Relaxed structures: F-43m CdS(110) on Fm-3m RbF(100)

2 cells of CdS(110) on 3 of RbF(100), with [1-10] along [011]; the film is strained by +1.1% and −4.7% in the plane and +1.4% along its normal. The learned potential PET-MAD placed the film on the substrate, for up to three pairs of terminations. DFT then relaxed up to 6 Å on each side of the interface, with the rest of the substrate held and the rest of the film rigid, and the same atoms of each slab alone.

The interface (22 Cd, 21 F, 21 Rb and 22 S atoms), relaxed in r2SCAN+rVV10:
86
Lattice="3.9514 0 0 0 11.8542 0 0 0 56" pbc="T T F"
Rb 0 0.001 7.485
F 1.975 1.975 7.538
Rb 0 3.952 7.485
F 1.975 5.927 7.538
Rb 0 7.904 7.485
F 1.975 9.878 7.538
F 0.001 0.005 10.26
Rb 1.985 1.984 10.29
F 0.001 3.956 10.26
Rb 1.985 5.936 10.29
F 0.001 7.907 10.26
Rb 1.985 9.887 10.29
Rb 0 0 13.085
F 1.976 1.976 13.085
Rb 0 3.951 13.085
F 1.976 5.927 13.085
Rb 0 7.903 13.085
F 1.976 9.879 13.085
F 0 0 15.879
Rb 1.976 1.976 15.879
F 0 3.951 15.879
Rb 1.976 5.927 15.879
F 0 7.903 15.879
Rb 1.976 9.879 15.879
Rb 0 0 18.673
F 1.976 1.976 18.673
Rb 0 3.951 18.673
F 1.976 5.927 18.673
Rb 0 7.903 18.673
F 1.976 9.879 18.673
Rb 1.973 1.92 21.414
F 0 4.005 21.455
Rb 1.978 5.928 21.468
Rb 1.973 9.851 21.479
F 0 11.826 21.453
F 0.001 7.803 21.576
F 2.006 1.963 24.063
F 1.995 9.867 24.127
Rb 0.034 3.834 24.214
Rb 0.025 11.848 24.337
Rb 0.013 8.005 24.546
F 1.998 5.941 25.174
S 0.029 3.723 27.32
Cd 2.004 5.221 27.314
S 0.044 9.896 27.292
Cd 2.021 11.123 28.048
S 2.017 6.848 29.303
Cd 0.041 8.4 29.352
Cd 0.036 2.651 29.522
S 2.012 1.066 29.683
Cd 2.018 5.589 31.51
S 0.04 9.795 31.504
S 0.042 4.028 31.623
Cd 2.016 11.357 31.663
S 2.017 0.996 33.666
Cd 0.042 2.558 33.667
S 2.017 6.923 33.666
Cd 0.042 8.486 33.667
S 0.041 3.96 35.767
Cd 2.018 5.522 35.768
S 0.041 9.887 35.767
Cd 2.018 11.449 35.768
S 2.017 0.996 37.868
Cd 0.042 2.558 37.869
S 2.017 6.923 37.868
Cd 0.042 8.486 37.869
S 0.041 3.96 39.969
Cd 2.018 5.522 39.97
S 0.041 9.887 39.969
Cd 2.018 11.449 39.97
S 2.017 0.996 42.069
Cd 0.042 2.558 42.071
S 2.017 6.923 42.069
Cd 0.042 8.486 42.071
Cd 2.018 5.472 44.108
Cd 2.018 11.399 44.108
S 0.042 3.911 44.207
S 0.042 9.838 44.207
S 2.019 0.988 46.185
S 2.019 6.916 46.185
Cd 0.044 2.544 46.391
Cd 0.044 8.471 46.391
Cd 2.018 5.086 47.828
Cd 2.018 11.013 47.828
S 0.043 3.831 48.529
S 0.043 9.758 48.529

The strained slab of F-43m CdS(110) alone (22 Cd and 22 S atoms), relaxed in r2SCAN+rVV10:
44
Lattice="3.9514 0 0 0 11.8542 0 0 0 34.56" pbc="T T F"
S 0.043 3.822 6.62
S 0.043 9.749 6.62
Cd 2.018 5.077 7.32
Cd 2.018 11.004 7.32
Cd 0.044 2.536 8.758
Cd 0.044 8.463 8.758
S 2.019 0.98 8.963
S 2.019 6.907 8.963
S 0.042 3.903 10.943
S 0.042 9.83 10.943
Cd 2.018 5.463 11.039
Cd 2.018 11.391 11.039
S 2.017 0.988 13.078
Cd 0.042 2.55 13.079
S 2.017 6.915 13.078
Cd 0.042 8.477 13.079
S 0.042 3.951 15.178
Cd 2.018 5.513 15.18
S 0.042 9.878 15.178
Cd 2.018 11.441 15.18
S 2.017 0.988 17.279
Cd 0.042 2.55 17.281
S 2.017 6.915 17.279
Cd 0.042 8.477 17.281
S 0.042 3.951 19.38
Cd 2.018 5.513 19.381
S 0.042 9.878 19.38
Cd 2.018 11.441 19.381
S 2.017 0.988 21.481
Cd 0.042 2.55 21.482
S 2.017 6.915 21.481
Cd 0.042 8.477 21.482
Cd 2.018 5.464 23.519
Cd 2.018 11.391 23.519
S 0.042 3.903 23.618
S 0.042 9.83 23.618
S 2.019 0.98 25.596
S 2.019 6.907 25.596
Cd 0.044 2.536 25.802
Cd 0.044 8.463 25.802
Cd 2.019 5.077 27.239
Cd 2.019 11.004 27.239
S 0.043 3.822 27.94
S 0.043 9.749 27.94
